Relaxed structures: Fm-3m Ag(111) on F-43m BAs(111)B

16 cells of Ag(111) on 12 of BAs(111)B, with [1-10] along [1-21]; the film is strained by +1.4% and +1.4% in the plane and −0.9% along its normal. The learned potential PET-MAD placed the film on the substrate, for up to three pairs of terminations. DFT then relaxed up to 6 Å on each side of the interface, with the rest of the substrate held and the rest of the film rigid, and the same atoms of each slab alone.

The interface (Ag80As96B96), relaxed in r2SCAN+rVV10:
272
Lattice="0 11.7097 0 -10.1409 -5.8548 0 0 0 48" pbc="T T F"
As -5.043 -2.898 7.286
As -8.424 2.957 7.286
As -1.663 2.957 7.286
B -6.549 -3.782 8.774
B -5.053 -1.204 8.838
B -9.93 2.073 8.774
B -6.967 2.083 8.786
B -3.169 2.073 8.774
B -0.207 2.083 8.786
B -8.433 4.651 8.838
B -1.673 4.651 8.838
B -3.587 7.938 8.786
B -8.432 -0.959 9.069
B -1.672 -0.959 9.069
B -5.052 4.896 9.069
As -10.099 -5.822 9.298
As -8.44 -2.928 9.299
As -6.718 0.033 9.298
As -3.383 0.029 9.297
As -5.059 2.927 9.299
As -6.764 5.884 9.297
As -3.338 5.888 9.298
As -0.003 5.883 9.297
As -1.679 8.782 9.299
As -5.09 -2.916 9.932
As -8.47 2.939 9.932
As -1.709 2.939 9.932
B -10.138 -5.841 11.503
B -8.453 -2.939 11.52
B -6.758 0.014 11.503
B -3.381 0.015 11.502
B -5.073 2.916 11.52
B -6.762 5.87 11.502
B -3.377 5.869 11.503
B -0.001 5.87 11.502
B -1.692 8.77 11.52
B -8.448 2.915 11.851
B -1.687 2.915 11.851
B -5.067 8.77 11.851
As -5.068 0.97 12.22
As -8.448 6.825 12.22
As -1.688 6.825 12.22
As -10.119 -1.923 12.278
As -6.786 -1.936 12.273
As -3.358 -1.923 12.278
As -8.451 0.942 12.281
As -1.691 0.942 12.281
As -6.738 3.932 12.278
As -3.405 3.919 12.273
As -5.071 6.797 12.281
As -0.025 9.773 12.273
B -8.451 -4.879 14.335
B -6.761 -1.952 14.335
B -3.38 -1.952 14.335
B -8.451 0.976 14.335
B -5.07 0.976 14.335
B -1.69 0.976 14.335
B -6.761 3.903 14.335
B -3.38 3.903 14.335
B 0 3.903 14.335
B -5.07 6.831 14.335
B -1.69 6.831 14.335
B 0 9.758 14.335
As -6.761 -3.903 15.025
As -8.451 -0.976 15.025
As -5.07 -0.976 15.025
As -1.69 -0.976 15.025
As -6.761 1.952 15.025
As -3.38 1.952 15.025
As 0 1.952 15.025
As -8.451 4.879 15.025
As -5.07 4.879 15.025
As -1.69 4.879 15.025
As -3.38 7.807 15.025
As 0 7.807 15.025
B -6.761 -3.903 17.096
B -8.451 -0.976 17.096
B -5.07 -0.976 17.096
B -1.69 -0.976 17.096
B -6.761 1.952 17.096
B -3.38 1.952 17.096
B 0 1.952 17.096
B -8.451 4.879 17.096
B -5.07 4.879 17.096
B -1.69 4.879 17.096
B -3.38 7.807 17.096
B 0 7.806 17.096
As -8.451 -2.927 17.785
As -5.07 -2.927 17.785
As -6.761 0 17.785
As -3.38 0 17.785
As 0 0 17.785
As -8.451 2.927 17.785
As -5.07 2.927 17.785
As -1.69 2.927 17.785
As -6.761 5.855 17.785
As -3.38 5.855 17.785
As 0 5.855 17.785
As -1.69 8.782 17.785
B -8.451 -2.927 19.855
B -5.07 -2.927 19.855
B -6.761 0 19.855
B -3.38 0 19.855
B 0 0 19.855
B -8.451 2.927 19.855
B -5.07 2.927 19.855
B -1.69 2.927 19.855
B -6.761 5.855 19.855
B -3.38 5.855 19.855
B 0 5.855 19.855
B -1.69 8.782 19.855
As -8.451 -4.879 20.545
As -6.761 -1.952 20.545
As -3.38 -1.952 20.545
As -8.451 0.976 20.545
As -5.07 0.976 20.545
As -1.69 0.976 20.545
As -6.761 3.903 20.545
As -3.38 3.903 20.545
As 0 3.903 20.545
As -5.07 6.831 20.545
As -1.69 6.831 20.545
As 0 9.758 20.545
B -8.451 -4.879 22.616
B -6.761 -1.952 22.616
B -3.38 -1.952 22.616
B -8.451 0.976 22.616
B -5.07 0.976 22.616
B -1.69 0.976 22.616
B -6.761 3.903 22.616
B -3.38 3.903 22.616
B 0 3.903 22.616
B -5.07 6.831 22.616
B -1.69 6.831 22.616
B 0 9.758 22.616
As -6.761 -3.903 23.305
As -8.451 -0.976 23.305
As -5.07 -0.976 23.305
As -1.69 -0.976 23.305
As -6.761 1.952 23.305
As -3.38 1.952 23.305
As 0 1.952 23.305
As -8.451 4.879 23.305
As -5.07 4.879 23.305
As -1.69 4.879 23.305
As -3.38 7.807 23.305
As 0 7.806 23.305
B -6.758 -3.902 25.265
B -3.381 1.947 25.265
B -0.004 7.808 25.265
B -8.448 -0.974 25.418
B -5.071 -0.976 25.429
B -1.691 -0.977 25.428
B -6.762 1.947 25.418
B 0 1.947 25.418
B -8.456 4.882 25.419
B -5.067 4.88 25.418
B -1.695 4.88 25.419
B -3.381 7.807 25.428
As -8.406 -2.953 26.06
As -5.118 -2.955 26.088
As -6.758 -0.003 26.101
As -0.006 -0.002 26.104
As -3.38 0.054 26.087
As -8.496 2.903 26.059
As -5.028 2.899 26.06
As -1.734 2.899 26.059
As -6.759 5.905 26.058
As -3.382 5.859 26.103
As -0.002 5.905 26.059
As -1.643 8.754 26.089
B -7.726 -3.361 27.969
B -10.129 0.844 27.969
B -3.378 0.901 28.001
B -9.175 2.494 27.969
B -4.337 2.513 27.97
B -2.428 2.51 27.968
B -6.769 6.698 27.967
B -5.852 8.328 28.002
B -0.911 8.33 28.003
B -6.754 -0.006 28.149
B -3.38 5.861 28.152
B -0.007 11.703 28.153
As -8.376 0.931 28.997
As -3.375 3.984 29.002
As -8.518 6.781 29.003
As -6.807 -1.879 29.082
As -5.156 0.974 29.081
As -1.598 0.979 29.082
As -10.089 3.974 29.082
As -5.028 6.747 29.081
As -1.729 6.747 29.083
Ag -8.428 -1.951 31.349
Ag -5.891 2.446 31.349
Ag -0.811 2.446 31.348
Ag -8.413 3.903 31.348
Ag -0.816 5.359 31.344
Ag -5.836 -0.52 31.447
Ag -3.35 0.931 31.423
Ag -5.893 5.358 31.361
Ag -5.845 8.309 31.422
Ag -0.85 8.321 31.419
Ag -3.351 9.756 31.445
Ag -8.434 0.979 31.515
Ag -3.346 3.892 31.518
Ag -8.412 6.836 31.518
Ag -3.346 6.882 31.46
Ag -0.863 11.198 31.46
Ag -10.114 -1.958 33.659
Ag -7.575 -0.498 33.747
Ag -10.127 0.973 33.744
Ag -5.045 0.979 33.731
Ag -7.569 2.443 33.723
Ag -2.509 2.42 33.748
Ag -10.099 3.89 33.734
Ag -5.062 3.892 33.725
Ag -7.577 5.341 33.725
Ag -5.051 6.814 33.736
Ag -10.119 -4.889 33.755
Ag -7.572 -3.416 33.75
Ag -5.045 -1.96 33.756
Ag -2.513 -0.498 33.76
Ag -2.502 5.36 33.756
Ag -2.504 8.291 33.76
Ag -9.283 -3.448 36.06
Ag -6.748 -1.985 36.06
Ag -9.283 -0.521 36.06
Ag -4.213 -0.521 36.06
Ag -6.748 0.943 36.06
Ag -1.677 0.943 36.06
Ag -9.283 2.406 36.06
Ag -4.213 2.406 36.06
Ag -6.748 3.87 36.06
Ag -1.677 3.87 36.06
Ag -9.283 5.334 36.06
Ag -4.213 5.334 36.06
Ag -6.748 6.798 36.06
Ag -1.677 6.798 36.06
Ag -4.213 8.261 36.06
Ag -1.677 9.725 36.06
Ag -8.437 -1.988 38.385
Ag -5.902 -0.525 38.385
Ag -8.437 0.939 38.385
Ag -3.367 0.939 38.385
Ag -5.902 2.403 38.385
Ag -0.832 2.403 38.385
Ag -8.437 3.866 38.385
Ag -3.367 3.866 38.385
Ag -5.902 5.33 38.385
Ag -0.832 5.33 38.385
Ag -8.437 6.794 38.385
Ag -3.367 6.794 38.385
Ag -5.902 8.258 38.385
Ag -0.832 8.258 38.385
Ag -3.367 9.721 38.385
Ag -0.832 11.185 38.385
Ag -10.128 -4.913 40.716
Ag -7.593 -3.449 40.716
Ag -10.128 -1.985 40.716
Ag -5.058 -1.985 40.716
Ag -7.593 -0.522 40.716
Ag -2.522 -0.522 40.716
Ag -10.128 0.942 40.716
Ag -5.058 0.942 40.716
Ag -7.593 2.406 40.716
Ag -2.522 2.406 40.716
Ag -10.128 3.869 40.716
Ag -5.058 3.869 40.716
Ag -7.593 5.333 40.716
Ag -2.522 5.333 40.716
Ag -5.058 6.797 40.716
Ag -2.522 8.261 40.716

The strained slab of Fm-3m Ag(111) alone (Ag80), relaxed in r2SCAN+rVV10:
80
Lattice="0 11.7097 0 -10.1409 -5.8548 0 0 0 22.4" pbc="T T F"
Ag -8.421 -1.96 6.549
Ag -5.884 -0.496 6.548
Ag -3.346 0.968 6.547
Ag -5.886 2.432 6.549
Ag -0.815 2.434 6.549
Ag -3.351 3.894 6.548
Ag -5.886 5.36 6.549
Ag -0.815 5.36 6.549
Ag -8.423 6.821 6.548
Ag -3.351 6.823 6.549
Ag -5.887 8.285 6.547
Ag -0.815 8.285 6.55
Ag -3.352 9.749 6.549
Ag -8.42 0.968 6.551
Ag -8.424 3.897 6.55
Ag -0.822 11.216 6.55
Ag -10.111 -4.886 8.878
Ag -7.576 -3.422 8.879
Ag -10.11 -1.958 8.88
Ag -5.042 -1.96 8.879
Ag -7.575 -0.495 8.88
Ag -2.507 -0.497 8.88
Ag -10.111 0.97 8.881
Ag -5.04 0.968 8.879
Ag -7.575 2.433 8.879
Ag -2.505 2.431 8.88
Ag -10.111 3.897 8.88
Ag -5.04 3.897 8.879
Ag -7.575 5.36 8.88
Ag -2.504 5.358 8.878
Ag -5.041 6.824 8.88
Ag -2.505 8.286 8.879
Ag -9.267 -3.424 11.197
Ag -6.732 -1.96 11.197
Ag -9.267 -0.497 11.197
Ag -4.197 -0.497 11.197
Ag -6.732 0.967 11.197
Ag -1.661 0.967 11.197
Ag -9.267 2.431 11.197
Ag -4.197 2.431 11.197
Ag -6.732 3.894 11.197
Ag -1.661 3.894 11.197
Ag -9.267 5.358 11.197
Ag -4.197 5.358 11.197
Ag -6.732 6.822 11.197
Ag -1.661 6.822 11.197
Ag -4.197 8.286 11.197
Ag -1.661 9.749 11.197
Ag -8.421 -1.964 13.521
Ag -5.886 -0.5 13.521
Ag -8.421 0.963 13.521
Ag -3.351 0.963 13.521
Ag -5.886 2.427 13.521
Ag -0.816 2.427 13.521
Ag -8.421 3.891 13.521
Ag -3.351 3.891 13.521
Ag -5.886 5.354 13.521
Ag -0.816 5.354 13.521
Ag -8.421 6.818 13.521
Ag -3.351 6.818 13.521
Ag -5.886 8.282 13.521
Ag -0.816 8.282 13.521
Ag -3.351 9.746 13.521
Ag -0.816 11.209 13.521
Ag -10.112 -4.889 15.853
Ag -7.577 -3.425 15.853
Ag -10.112 -1.961 15.853
Ag -5.042 -1.961 15.853
Ag -7.577 -0.498 15.853
Ag -2.506 -0.497 15.853
Ag -10.112 0.966 15.853
Ag -5.042 0.966 15.853
Ag -7.577 2.43 15.853
Ag -2.506 2.43 15.853
Ag -10.112 3.894 15.853
Ag -5.042 3.894 15.853
Ag -7.577 5.357 15.853
Ag -2.506 5.357 15.853
Ag -5.042 6.821 15.853
Ag -2.506 8.285 15.853

The interface (Ag80As96B96), relaxed in r2SCAN+rVV10:
272
Lattice="0 11.7097 0 -10.1409 -5.8548 0 0 0 44.8" pbc="T T F"
B -8.447 -4.798 6.582
B -10.07 -1.989 6.581
B -6.825 -1.984 6.584
B -5.067 1.057 6.582
B -6.69 3.866 6.581
B -3.445 3.871 6.584
B -1.687 6.912 6.582
B -3.31 9.72 6.581
B -0.064 9.726 6.584
As -8.448 -0.839 6.723
As -1.688 -0.839 6.723
As -10.026 1.893 6.722
As -6.873 1.886 6.725
As -3.265 1.893 6.722
As -0.113 1.885 6.725
As -5.068 5.016 6.723
As -6.646 7.748 6.722
As -3.493 7.74 6.725
As -5.067 -0.972 6.784
As -8.447 4.883 6.784
As -1.687 4.883 6.784
B -8.447 -0.965 8.872
B -5.067 -0.973 8.929
B -1.687 -0.965 8.872
B -10.131 1.949 8.873
B -6.765 1.949 8.872
B -3.371 1.949 8.873
B -0.004 1.949 8.872
B -8.447 4.881 8.929
B -5.067 4.89 8.872
B -1.687 4.881 8.929
B -6.751 7.804 8.873
B -3.385 7.804 8.872
As -8.448 -2.924 9.564
As -10.134 0.005 9.578
As -6.761 0.005 9.578
As -3.373 0.005 9.578
As -0.001 0.005 9.578
As -8.448 2.926 9.578
As -5.068 2.931 9.564
As -1.688 2.926 9.578
As -6.753 5.86 9.578
As -3.381 5.86 9.578
As -5.068 8.781 9.578
As -1.687 8.786 9.564
B -8.451 -2.927 11.636
B -5.07 -2.927 11.636
B -6.761 0 11.636
B -3.38 0 11.636
B 0 0 11.636
B -8.451 2.927 11.636
B -5.07 2.927 11.636
B -1.69 2.927 11.636
B -6.761 5.855 11.636
B -3.38 5.855 11.636
B 0 5.855 11.636
B -1.69 8.782 11.636
As -8.451 -4.879 12.326
As -6.761 -1.952 12.326
As -3.38 -1.952 12.326
As -8.451 0.976 12.326
As -5.07 0.976 12.326
As -1.69 0.976 12.326
As -6.761 3.903 12.326
As -3.38 3.903 12.326
As 0 3.903 12.326
As -5.07 6.831 12.326
As -1.69 6.831 12.326
As 0 9.758 12.326
B -8.451 -4.879 14.396
B -6.761 -1.952 14.396
B -3.38 -1.952 14.396
B -8.451 0.976 14.396
B -5.07 0.976 14.396
B -1.69 0.976 14.396
B -6.761 3.903 14.396
B -3.38 3.903 14.396
B 0 3.903 14.396
B -5.07 6.831 14.396
B -1.69 6.831 14.396
B 0 9.758 14.396
As -6.761 -3.903 15.086
As -8.451 -0.976 15.086
As -5.07 -0.976 15.086
As -1.69 -0.976 15.086
As -6.761 1.952 15.086
As -3.38 1.952 15.086
As 0 1.952 15.086
As -8.451 4.879 15.086
As -5.07 4.879 15.086
As -1.69 4.879 15.086
As -3.38 7.807 15.086
As 0 7.807 15.086
B -6.761 -3.903 17.156
B -8.451 -0.976 17.156
B -5.07 -0.976 17.156
B -1.69 -0.976 17.156
B -6.761 1.952 17.156
B -3.38 1.952 17.156
B 0 1.952 17.156
B -8.451 4.879 17.156
B -5.07 4.879 17.156
B -1.69 4.879 17.156
B -3.38 7.807 17.156
B 0 7.806 17.156
As -8.451 -2.927 17.846
As -5.07 -2.927 17.846
As -6.761 0 17.846
As -3.38 0 17.846
As 0 0 17.846
As -8.451 2.927 17.846
As -5.07 2.927 17.846
As -1.69 2.927 17.846
As -6.761 5.855 17.846
As -3.38 5.855 17.846
As 0 5.855 17.846
As -1.69 8.782 17.846
B -8.451 -2.927 19.916
B -5.07 -2.927 19.916
B -6.761 0 19.916
B -3.38 0 19.916
B 0 0 19.916
B -8.451 2.927 19.916
B -5.07 2.927 19.916
B -1.69 2.927 19.916
B -6.761 5.855 19.916
B -3.38 5.855 19.916
B 0 5.855 19.916
B -1.69 8.782 19.916
As -8.451 -4.879 20.606
As -6.761 -1.952 20.606
As -3.38 -1.952 20.606
As -8.451 0.976 20.606
As -5.07 0.976 20.606
As -1.69 0.976 20.606
As -6.761 3.903 20.606
As -3.38 3.903 20.606
As 0 3.903 20.606
As -5.07 6.831 20.606
As -1.69 6.831 20.606
As 0 9.758 20.606
B -1.684 0.981 22.641
B -6.76 -1.952 22.682
B -3.385 -1.949 22.675
B -8.455 0.975 22.672
B -5.072 0.974 22.679
B -10.138 3.906 22.681
B -6.762 3.9 22.684
B -3.372 3.91 22.67
B -0.003 3.905 22.68
B -8.446 6.823 22.673
B -5.066 6.824 22.658
B -1.69 6.83 22.685
As -1.692 -0.952 23.333
As -0.003 1.943 23.342
As -3.361 1.953 23.322
As -6.745 7.793 23.348
As -8.456 -0.971 23.371
As -5.071 -0.977 23.384
As -6.773 1.944 23.372
As -10.138 1.951 23.377
As -8.45 4.878 23.386
As -5.064 4.881 23.361
As -1.688 4.882 23.391
As -3.392 7.802 23.359
B -8.454 -0.951 25.449
B -1.699 -0.916 25.389
B -6.792 1.922 25.449
B -0.023 1.929 25.403
B -3.334 1.951 25.364
B -5.058 4.895 25.435
B -6.722 7.766 25.407
B -3.417 7.789 25.431
B -5.086 -0.975 25.469
B -10.119 1.948 25.461
B -8.447 4.868 25.473
B -1.685 4.884 25.486
As -8.449 -2.953 25.984
As -5.048 2.904 25.991
As -1.715 8.815 25.985
As -3.401 0.038 26.131
As -5.08 -2.93 26.196
As -6.767 -0.018 26.195
As 0 0.001 26.176
As -8.452 2.931 26.211
As -1.67 2.924 26.162
As -6.75 5.822 26.178
As -3.38 5.856 26.203
As 0 5.862 26.216
B -8.198 -3.318 27.919
B -4.763 2.571 27.933
B -1.94 9.337 27.885
Ag -3.749 0.801 28.711
Ag -8.861 -5.116 28.847
Ag -6.2 -3.451 28.782
Ag -6.399 -0.5 28.79
Ag -1.182 -0.549 28.806
Ag -8.887 0.875 28.753
Ag -1.24 2.41 28.753
Ag -8.934 3.71 28.781
Ag -6.304 5.269 28.763
Ag -1.184 5.314 28.76
Ag -3.69 6.751 28.76
Ag -3.82 -2.039 28.88
Ag -3.623 3.966 29.008
Ag -6.517 2.361 29.068
Ag -8.95 -1.866 29.179
Ag -1.163 8.021 29.259
Ag -7.972 -3.552 31.216
Ag -5.491 -2.012 31.192
Ag -2.929 -0.57 31.19
Ag -5.428 0.865 31.202
Ag -0.405 0.912 31.177
Ag -2.941 2.3 31.193
Ag -5.462 3.85 31.232
Ag -7.993 5.233 31.178
Ag -5.464 6.731 31.154
Ag -7.927 -0.526 31.291
Ag -8.092 2.34 31.271
Ag -0.499 3.763 31.277
Ag -2.893 5.342 31.25
Ag -0.322 6.604 31.322
Ag -3.015 8.204 31.275
Ag -0.378 9.735 31.269
Ag -9.702 -3.526 33.557
Ag -7.167 -2.063 33.557
Ag -9.702 -0.599 33.557
Ag -4.632 -0.599 33.557
Ag -7.167 0.865 33.557
Ag -2.097 0.865 33.557
Ag -9.702 2.328 33.557
Ag -4.632 2.328 33.557
Ag -7.167 3.792 33.557
Ag -2.097 3.792 33.557
Ag -9.702 5.256 33.557
Ag -4.632 5.256 33.557
Ag -7.167 6.72 33.557
Ag -2.097 6.72 33.557
Ag -4.632 8.183 33.557
Ag -2.097 9.647 33.557
Ag -8.857 -4.994 35.882
Ag -6.321 -3.53 35.882
Ag -8.857 -2.066 35.882
Ag -3.786 -2.066 35.882
Ag -6.321 -0.603 35.882
Ag -1.251 -0.603 35.882
Ag -8.857 0.861 35.882
Ag -3.786 0.861 35.882
Ag -6.321 2.325 35.882
Ag -1.251 2.325 35.882
Ag -8.857 3.788 35.882
Ag -3.786 3.788 35.882
Ag -6.321 5.252 35.882
Ag -1.251 5.252 35.882
Ag -3.786 6.716 35.882
Ag -1.251 8.18 35.882
Ag -8.012 -3.527 38.214
Ag -5.477 -2.063 38.214
Ag -8.012 -0.6 38.214
Ag -2.942 -0.6 38.214
Ag -5.477 0.864 38.214
Ag -0.406 0.864 38.214
Ag -8.012 2.328 38.214
Ag -2.942 2.328 38.214
Ag -5.477 3.791 38.214
Ag -0.406 3.791 38.214
Ag -8.012 5.255 38.214
Ag -2.942 5.255 38.214
Ag -5.477 6.719 38.214
Ag -0.406 6.719 38.214
Ag -2.942 8.183 38.214
Ag -0.406 9.646 38.214
